Relaxed structures from a DFT study of Ga on Hf's site in HfZrO4 (Pc)

They can include metastable forms and reference structures, such as a clean host or a free molecule. Learned potentials proposed many of the starting structures, and made any amorphous part.

A periodic cell (GaHf23O96Zr24, charge +1, net moment 2 μB), relaxed in HSE06:
144
Lattice="-5.2731 -10.1022 5.0861 -5.25 5.0511 -10.1482 5.2808 -5.0511 -10.1641" pbc="T T T"
Zr -0.123 -1.189 -17.794
O -1.472 -4.913 -16.472
O -1.386 0.167 -16.492
O -0.615 -2.229 -15.985
Hf -2.46 -6.243 -15.209
Hf 0.136 -3.957 -15.208
Hf -2.425 -1.177 -15.225
O -3.8 -5.23 -13.957
O -3.793 -0.185 -13.983
O -1.16 0.157 -13.961
O -1.169 -4.921 -13.947
O -1.888 -2.209 -13.45
O -4.537 -7.91 -13.424
O -1.891 -7.269 -13.439
O -4.538 -2.872 -13.42
O 0.731 -2.906 -13.425
Zr -2.783 -8.915 -12.685
Zr -0.111 -6.265 -12.685
Zr -5.417 -6.24 -12.674
Zr -2.772 -3.871 -12.677
Zr 2.509 -3.881 -12.722
Zr -0.115 -1.21 -12.689
Zr -2.761 1.173 -12.695
O 1.247 -5.233 -11.461
O -4.003 -10.316 -11.392
O -1.365 -9.872 -11.407
O -4.045 -5.238 -11.408
O -1.398 -4.875 -11.418
O 3.87 -4.862 -11.409
O -4.028 -0.189 -11.446
O -1.392 0.18 -11.411
O -3.341 -7.92 -10.879
O -5.984 -7.26 -10.877
O -0.696 -7.23 -10.875
O -3.349 -2.867 -10.885
O 1.921 -2.852 -10.895
O -5.982 -2.203 -10.873
O -0.71 -2.208 -10.909
O -3.339 2.184 -10.901
Hf 0.22 -8.908 -10.153
Hf -2.441 -6.235 -10.16
Hf 2.834 -6.219 -10.155
Hf 0.202 -3.873 -10.172
Hf -2.437 -1.195 -10.184
Hf -5.075 1.165 -10.161
Hf -2.384 -11.138 -10.102
Hf -5.08 -8.922 -10.135
Hf -5.087 -3.878 -10.137
O -3.807 -10.255 -8.855
O -1.173 -9.898 -8.871
O -3.812 -5.233 -8.887
O 1.443 -5.217 -8.91
O -6.44 -4.878 -8.858
O -1.193 -4.864 -8.892
O 4.079 -4.866 -8.892
O -3.822 -0.206 -8.948
O -6.456 0.197 -8.874
O -1.195 0.164 -8.862
O -1.916 -12.281 -8.37
O -1.916 -2.196 -8.39
O -4.515 2.206 -8.384
O -4.557 -7.901 -8.347
O 0.719 -7.904 -8.347
O -7.17 -7.237 -8.339
O -1.921 -7.22 -8.348
O 3.353 -7.224 -8.344
O -4.529 -2.869 -8.329
O 0.699 -2.861 -8.348
O -7.189 -2.189 -8.342
Zr -2.756 -3.879 -7.68
Zr -2.781 1.099 -7.668
Zr -0.144 -11.291 -7.59
Zr -2.788 -8.883 -7.574
Zr 2.481 -8.915 -7.608
Zr -5.41 -6.228 -7.576
Zr -0.147 -6.231 -7.613
Zr -8.041 -3.872 -7.598
Zr 2.477 -3.865 -7.614
Zr -5.418 -1.168 -7.622
Zr -0.194 -1.212 -7.561
O -4.203 0.018 -6.49
O 1.215 -5.224 -6.353
O -4.048 -10.274 -6.321
O 1.192 -10.272 -6.33
O -1.428 -9.913 -6.325
O -9.305 -5.232 -6.312
O -4.04 -5.114 -6.325
O -6.689 -4.874 -6.301
O -1.439 -4.84 -6.334
O -1.522 0.173 -6.263
O -0.715 -12.292 -5.8
O -3.379 -7.865 -5.811
O 1.932 -7.9 -5.802
O -5.978 -7.237 -5.785
O -0.721 -7.237 -5.811
O -8.599 -2.857 -5.796
O 1.89 -2.839 -5.819
O -3.316 -2.61 -5.768
O -5.88 -2.196 -5.787
O -0.788 -2.209 -5.77
O -3.368 2.283 -5.796
Hf 0.175 -13.976 -5.077
Hf -2.463 -11.279 -5.061
Hf -5.09 -8.934 -5.055
Hf 0.173 -8.919 -5.067
Hf -2.448 -6.216 -5.06
Hf 0.177 -3.871 -5.069
Hf -7.731 -6.258 -5.045
Hf -5.138 -3.907 -5.003
Ga -2.263 -1.132 -4.864
O -3.741 -0.188 -3.931
O -3.829 -10.271 -3.796
O -1.189 -9.928 -3.797
O -9.096 -5.219 -3.789
O -3.822 -5.223 -3.805
O -6.467 -4.902 -3.78
O -1.186 -4.884 -3.806
O -1.15 0.173 -3.76
O -1.932 -12.288 -3.266
O -4.562 -7.919 -3.263
O -7.191 -7.256 -3.253
O -1.93 -7.246 -3.279
O 0.722 -2.876 -3.281
O -4.564 -2.904 -3.227
O -1.914 -2.19 -3.233
Zr -2.802 -8.922 -2.518
Zr -5.424 -6.262 -2.506
Zr -0.156 -6.249 -2.533
Zr -2.773 -3.862 -2.515
Zr -0.131 -1.201 -2.507
O -1.41 -4.876 -1.254
O -4.097 -10.275 -1.244
O -1.437 -9.927 -1.242
O -4.045 -5.245 -1.245
O -3.388 -7.896 -0.724
O -6.05 -7.252 -0.71
O -3.346 -2.855 -0.709
O -0.717 -2.194 -0.711
Hf -2.464 -11.286 0.022
Hf -5.111 -8.927 0.03
Hf -2.468 -6.23 0.013
O -3.821 -10.276 1.28
O -3.835 -5.223 1.284
O -4.566 -7.914 1.819

A periodic cell (GaHf23O96Zr24, charge -1), relaxed in HSE06:
144
Lattice="-5.2731 -10.1022 5.0861 -5.25 5.0511 -10.1482 5.2808 -5.0511 -10.1641" pbc="T T T"
Zr -0.12 -1.19 -17.765
O -1.477 -4.879 -16.484
O -1.398 0.193 -16.486
O -0.71 -2.196 -15.976
Hf -2.457 -6.228 -15.223
Hf 0.193 -3.882 -15.243
Hf -2.431 -1.176 -15.233
O -1.166 -4.881 -13.964
O -3.795 -0.182 -13.963
O -1.163 0.168 -13.957
O -3.807 -5.218 -13.949
O -4.538 -7.903 -13.423
O -1.906 -7.233 -13.427
O -4.538 -2.865 -13.42
O 0.739 -2.902 -13.419
O -1.896 -2.192 -13.436
Zr 2.515 -3.92 -12.752
Zr -2.766 -8.907 -12.677
Zr -5.404 -6.23 -12.674
Zr -0.12 -6.234 -12.712
Zr -2.764 -3.863 -12.68
Zr -0.122 -1.206 -12.689
Zr -2.762 1.185 -12.689
O 1.244 -5.236 -11.462
O -4.039 -10.265 -11.408
O -1.4 -9.921 -11.41
O -4.031 -5.226 -11.398
O -1.392 -4.863 -11.417
O 3.866 -4.868 -11.406
O -4.028 -0.176 -11.427
O -1.393 0.185 -11.405
O -3.336 -7.896 -10.87
O -5.969 -7.243 -10.874
O -0.703 -7.238 -10.888
O 1.931 -2.863 -10.892
O -3.341 -2.843 -10.889
O -5.974 -2.199 -10.871
O -0.702 -2.198 -10.896
O -3.335 2.206 -10.903
Hf 0.187 -8.919 -10.152
Hf 2.833 -6.231 -10.155
Hf 0.206 -3.87 -10.164
Hf -2.437 -1.169 -10.153
Hf -2.44 -11.278 -10.146
Hf -5.075 -8.917 -10.139
Hf -2.434 -6.211 -10.138
Hf -5.066 -3.867 -10.127
Hf -5.06 1.178 -10.14
O -3.814 -10.282 -8.876
O -1.182 -9.924 -8.879
O -3.799 -5.207 -8.857
O 1.454 -5.222 -8.908
O -6.436 -4.877 -8.871
O -1.169 -4.872 -8.885
O 4.09 -4.876 -8.884
O -3.802 -0.172 -8.916
O -6.452 0.188 -8.877
O -1.178 0.182 -8.851
O -1.915 -12.295 -8.356
O 0.705 -7.911 -8.353
O -1.917 -7.235 -8.35
O 3.343 -7.227 -8.351
O 0.712 -2.862 -8.35
O -7.202 -2.188 -8.35
O -1.914 -2.191 -8.381
O -4.538 2.219 -8.389
O -4.548 -7.909 -8.342
O -7.165 -7.236 -8.344
O -4.551 -2.854 -8.343
Zr -0.154 -11.295 -7.605
Zr -2.782 -8.913 -7.602
Zr 2.474 -8.911 -7.612
Zr -5.4 -6.222 -7.583
Zr -0.153 -6.229 -7.612
Zr -8.043 -3.865 -7.594
Zr 2.482 -3.862 -7.617
Zr -2.778 -3.81 -7.557
Zr -5.424 -1.168 -7.599
Zr -0.192 -1.201 -7.558
Zr -2.786 1.15 -7.555
O -4.214 -0.01 -6.472
O 1.221 -5.227 -6.35
O -4.047 -10.282 -6.33
O 1.186 -10.274 -6.332
O -1.431 -9.922 -6.329
O -9.309 -5.227 -6.316
O -4.044 -5.181 -6.311
O -6.679 -4.869 -6.324
O -1.418 -4.879 -6.331
O -1.507 0.092 -6.264
O -0.716 -12.293 -5.796
O -3.361 -7.89 -5.81
O 1.9 -7.894 -5.807
O -5.974 -7.243 -5.789
O -0.726 -7.249 -5.808
O -8.627 -2.848 -5.802
O 1.921 -2.849 -5.812
O -3.346 -2.749 -5.779
O -6.001 -2.185 -5.795
O -0.723 -2.229 -5.793
O -3.364 2.238 -5.799
Hf 0.179 -13.975 -5.071
Hf -2.463 -11.291 -5.067
Hf -5.085 -8.932 -5.052
Hf 0.169 -8.92 -5.069
Hf -2.453 -6.226 -5.06
Hf 0.183 -3.875 -5.069
Hf -7.71 -6.232 -5.045
Hf -5.061 -3.822 -5.048
Ga -2.354 -1.303 -4.945
O -3.756 -0.228 -3.926
O -3.82 -10.271 -3.799
O -1.188 -9.928 -3.799
O -9.079 -5.205 -3.791
O -3.81 -5.22 -3.793
O -6.446 -4.865 -3.798
O -1.179 -4.885 -3.803
O -1.151 0.177 -3.752
O -1.922 -12.286 -3.264
O -4.55 -7.907 -3.273
O -7.192 -7.233 -3.254
O -1.921 -7.244 -3.271
O 0.727 -2.871 -3.282
O -4.563 -2.885 -3.23
O -1.908 -2.198 -3.248
Zr -2.799 -8.917 -2.517
Zr -5.426 -6.236 -2.528
Zr -0.15 -6.24 -2.526
Zr -2.775 -3.862 -2.516
Zr -0.142 -1.191 -2.523
O -1.425 -9.923 -1.251
O -1.417 -4.88 -1.256
O -4.079 -10.275 -1.248
O -4.058 -5.237 -1.244
O -3.367 -7.908 -0.721
O -6.002 -7.272 -0.735
O -3.352 -2.861 -0.705
O -0.724 -2.202 -0.726
Hf -2.454 -11.28 0.016
Hf -5.127 -8.947 0.029
Hf -2.47 -6.235 0.01
O -3.815 -10.28 1.28
O -3.836 -5.225 1.282
O -4.57 -7.917 1.811

A periodic cell (GaHf23O96Zr24, charge -1), relaxed in HSE06:
144
Lattice="-5.2731 -10.1022 5.0861 -5.25 5.0511 -10.1482 5.2808 -5.0511 -10.1641" pbc="T T T"
Zr -0.111 -1.13 -17.828
O -1.4 -4.867 -16.489
O -1.381 0.19 -16.541
O -0.699 -2.186 -15.976
Hf -2.441 -6.223 -15.218
Hf 0.188 -3.858 -15.237
Hf -2.421 -1.171 -15.248
Ga -4.973 -8.798 -15.095
O -1.174 -4.864 -13.954
O -3.804 -0.179 -13.961
O -1.175 0.177 -13.987
O -3.803 -5.22 -13.949
O -4.53 -7.913 -13.392
O -1.908 -7.234 -13.427
O -4.548 -2.868 -13.418
O 0.704 -2.855 -13.446
O -1.921 -2.177 -13.437
Zr -2.761 -8.919 -12.672
Zr -5.393 -6.244 -12.665
Zr -0.148 -6.238 -12.685
Zr -2.772 -3.856 -12.677
Zr 2.48 -3.88 -12.692
Zr -0.142 -1.179 -12.697
Zr -2.789 1.194 -12.691
O 3.688 -5.04 -11.564
O -4.033 -10.287 -11.392
O -1.399 -9.931 -11.396
O -4.044 -5.229 -11.397
O 1.147 -5.219 -11.409
O -1.435 -4.875 -11.403
O -4.038 -0.173 -11.409
O -1.41 0.186 -11.427
O -3.344 -7.904 -10.87
O -0.723 -7.263 -10.88
O -5.97 -7.24 -10.853
O 1.904 -2.865 -10.886
O -3.353 -2.847 -10.88
O -5.975 -2.197 -10.862
O -0.724 -2.197 -10.903
O -3.355 2.223 -10.897
Hf 2.815 -6.22 -10.169
Hf -2.446 -1.172 -10.156
Hf -2.437 -11.288 -10.133
Hf -5.066 -8.922 -10.143
Hf 0.189 -8.937 -10.14
Hf -2.446 -6.234 -10.135
Hf -5.086 -3.879 -10.13
Hf 0.167 -3.869 -10.15
Hf -5.079 1.178 -10.139
O 4.15 -4.823 -9.02
O -3.808 -10.273 -8.874
O -1.169 -9.944 -8.857
O -3.811 -5.225 -8.868
O 1.459 -5.218 -8.889
O -6.444 -4.882 -8.862
O -1.18 -4.885 -8.875
O -3.811 -0.177 -8.879
O -6.446 0.182 -8.87
O -1.181 0.17 -8.899
O 0.728 -7.904 -8.357
O 0.72 -2.863 -8.359
O -1.912 -2.195 -8.369
O -4.542 2.196 -8.355
O -1.919 -12.294 -8.34
O -4.544 -7.921 -8.334
O -7.179 -7.24 -8.336
O -1.912 -7.247 -8.341
O 3.361 -7.2 -8.346
O -4.55 -2.865 -8.339
O -7.19 -2.186 -8.323
Zr -0.143 -11.338 -7.558
Zr -2.769 -8.932 -7.59
Zr 2.494 -8.897 -7.611
Zr -5.42 -6.244 -7.588
Zr -0.141 -6.235 -7.602
Zr -2.78 -3.862 -7.597
Zr 2.502 -3.863 -7.638
Zr -5.418 -1.188 -7.595
Zr -0.144 -1.185 -7.62
Zr -2.782 1.189 -7.605
Zr -8.093 -3.853 -7.541
O -1.408 0.173 -6.359
O -4.05 -10.287 -6.334
O 1.218 -10.267 -6.333
O -1.413 -9.969 -6.312
O -4.052 -5.232 -6.322
O 1.228 -5.227 -6.341
O -9.409 -5.14 -6.251
O -6.705 -4.879 -6.315
O -1.414 -4.878 -6.331
O -4.05 -0.175 -6.335
O -0.713 -12.401 -5.78
O -3.344 -7.911 -5.797
O 1.913 -7.898 -5.807
O -0.721 -7.264 -5.813
O -5.985 -7.246 -5.788
O -3.355 -2.852 -5.809
O 1.927 -2.859 -5.806
O -8.626 -2.82 -5.778
O -5.983 -2.197 -5.793
O -0.719 -2.208 -5.836
O -3.341 2.189 -5.794
Hf -2.429 -11.333 -5.054
Hf -5.083 -8.926 -5.072
Hf 0.181 -8.929 -5.063
Hf -2.449 -6.23 -5.063
Hf -5.085 -3.871 -5.056
Hf 0.189 -3.861 -5.063
Hf -2.442 -1.177 -5.07
Hf -7.749 -6.208 -5.043
O -3.818 -10.287 -3.806
O -1.18 -9.934 -3.795
O -3.813 -5.227 -3.795
O -6.441 -4.877 -3.787
O -1.18 -4.894 -3.806
O -3.827 -0.185 -3.805
O -1.18 0.174 -3.846
O -9.046 -5.234 -3.739
O -4.553 -7.926 -3.269
O -7.183 -7.243 -3.265
O -1.92 -7.249 -3.274
O -4.559 -2.868 -3.269
O 0.703 -2.859 -3.275
O -1.916 -2.218 -3.318
O -1.932 -12.265 -3.234
Zr -2.781 -8.931 -2.532
Zr -5.415 -6.246 -2.52
Zr -0.155 -6.24 -2.524
Zr -2.779 -3.856 -2.523
Zr -0.166 -1.144 -2.482
O -1.428 -4.887 -1.255
O -4.047 -10.294 -1.247
O -1.423 -9.918 -1.244
O -4.057 -5.242 -1.243
O -3.353 -7.907 -0.738
O -5.994 -7.262 -0.728
O -3.373 -2.854 -0.737
O -0.742 -2.237 -0.729
Hf -2.459 -11.277 0.025
Hf -5.087 -8.932 0.004
Hf -2.468 -6.237 0.022
O -3.828 -10.28 1.31
O -3.817 -5.213 1.287
O -4.56 -7.902 1.773

A periodic cell (GaHf23O96Zr24, charge -2, net moment 1 μB), relaxed in HSE06:
144
Lattice="-5.2731 -10.1022 5.0861 -5.25 5.0511 -10.1482 5.2808 -5.0511 -10.1641" pbc="T T T"
Zr -0.131 -1.134 -17.814
O -1.394 -4.87 -16.488
O -1.378 0.202 -16.476
O -0.7 -2.188 -15.955
Hf -2.435 -6.239 -15.222
Hf 0.193 -3.866 -15.236
Hf -2.421 -1.17 -15.226
O -3.817 -5.227 -13.957
O -1.181 -4.865 -13.954
O -3.801 -0.173 -13.951
O -1.173 0.175 -13.954
O -1.911 -7.242 -13.423
O -4.549 -2.87 -13.412
O 0.702 -2.87 -13.433
O -1.922 -2.18 -13.417
O -4.528 -7.897 -13.328
Zr -2.789 -8.947 -12.688
Zr -5.42 -6.226 -12.665
Zr -0.153 -6.243 -12.688
Zr -2.779 -3.868 -12.682
Zr 2.484 -3.891 -12.689
Zr -0.139 -1.186 -12.69
Zr -2.78 1.199 -12.661
O 3.713 -5.036 -11.543
O -4.041 -10.287 -11.381
O -1.403 -9.923 -11.406
O -4.045 -5.231 -11.4
O 1.157 -5.215 -11.414
O -1.435 -4.878 -11.409
O -4.038 -0.202 -11.404
O -1.396 0.173 -11.418
O -0.713 -7.25 -10.866
O -3.344 -2.861 -10.867
O 1.926 -2.865 -10.874
O -5.971 -2.202 -10.869
O -0.716 -2.199 -10.888
O -3.331 -7.924 -10.836
O -5.965 -7.228 -10.848
O -3.297 2.114 -10.799
Hf -2.447 -1.174 -10.151
Hf -2.442 -11.282 -10.135
Hf -5.076 -8.921 -10.136
Hf 0.193 -8.932 -10.146
Hf -2.451 -6.239 -10.141
Hf 2.822 -6.216 -10.145
Hf -5.085 -3.878 -10.13
Hf 0.171 -3.875 -10.15
Hf -5.069 1.171 -10.121
O -3.819 -10.28 -8.868
O -1.185 -9.929 -8.876
O -3.821 -5.233 -8.874
O 1.401 -5.248 -8.891
O -6.451 -4.888 -8.867
O -1.2 -4.871 -8.88
O 3.986 -4.881 -8.864
O -3.817 -0.203 -8.869
O -6.445 0.159 -8.867
O -1.186 0.168 -8.897
O 3.36 -7.265 -8.354
O 0.719 -2.871 -8.355
O -1.914 -2.191 -8.356
O -1.928 -12.285 -8.328
O -4.555 -7.92 -8.323
O 0.709 -7.921 -8.341
O -7.184 -7.238 -8.332
O -1.919 -7.225 -8.327
O -4.546 -2.881 -8.332
O -7.167 -2.203 -8.338
O -4.562 2.162 -8.311
Zr -0.151 -11.309 -7.582
Zr -2.78 -8.916 -7.603
Zr 2.491 -8.918 -7.607
Zr -5.413 -6.228 -7.59
Zr -0.142 -6.229 -7.606
Zr -8.08 -3.897 -7.552
Zr -2.773 -3.87 -7.603
Zr 2.5 -3.887 -7.641
Zr -5.415 -1.198 -7.59
Zr -0.143 -1.185 -7.622
Zr -2.789 1.19 -7.608
O -9.109 -5.438 -6.438
O -1.402 0.178 -6.354
O -4.045 -10.283 -6.331
O 1.223 -10.265 -6.339
O -1.419 -9.874 -6.329
O -4.011 -5.244 -6.327
O 1.238 -5.228 -6.338
O -1.393 -4.861 -6.331
O -6.602 -4.826 -6.311
O -4.04 -0.18 -6.327
O -0.717 -12.19 -5.774
O -3.346 -7.905 -5.788
O 1.917 -7.899 -5.796
O -5.981 -7.243 -5.801
O -0.704 -7.232 -5.789
O -3.341 -2.856 -5.808
O 1.926 -2.857 -5.789
O -8.582 -2.834 -5.816
O -5.95 -2.171 -5.764
O -0.705 -2.196 -5.821
O -3.337 2.184 -5.777
Hf -2.448 -11.282 -5.07
Hf -5.088 -8.919 -5.068
Hf 0.179 -8.926 -5.075
Hf -7.732 -6.206 -5.067
Hf -2.44 -6.223 -5.066
Hf -5.071 -3.877 -5.062
Hf 0.198 -3.857 -5.056
Hf -2.437 -1.176 -5.067
Ga 0.198 -13.706 -4.945
O -3.836 -10.272 -3.808
O -1.203 -9.905 -3.799
O -3.813 -5.222 -3.799
O -6.447 -4.881 -3.793
O -1.179 -4.886 -3.804
O -3.831 -0.195 -3.801
O -1.192 0.183 -3.836
O -9.047 -5.301 -3.722
O -4.554 -7.916 -3.27
O -1.928 -7.231 -3.263
O -1.912 -2.223 -3.315
O -1.941 -12.259 -3.243
O -7.166 -7.259 -3.235
O -4.56 -2.873 -3.25
O 0.707 -2.866 -3.245
Zr -2.791 -8.918 -2.534
Zr -5.425 -6.24 -2.516
Zr -0.155 -6.236 -2.527
Zr -2.779 -3.857 -2.519
Zr -0.148 -1.143 -2.474
O -4.048 -10.284 -1.278
O -1.421 -4.883 -1.25
O -1.426 -9.91 -1.246
O -4.055 -5.237 -1.247
O -3.358 -7.902 -0.737
O -5.988 -7.239 -0.703
O -3.362 -2.855 -0.724
O -0.708 -2.22 -0.702
Hf -2.464 -11.278 0.017
Hf -5.088 -8.932 0.003
Hf -2.456 -6.242 0.027
O -3.846 -10.25 1.225
O -3.822 -5.221 1.278
O -4.566 -7.911 1.802
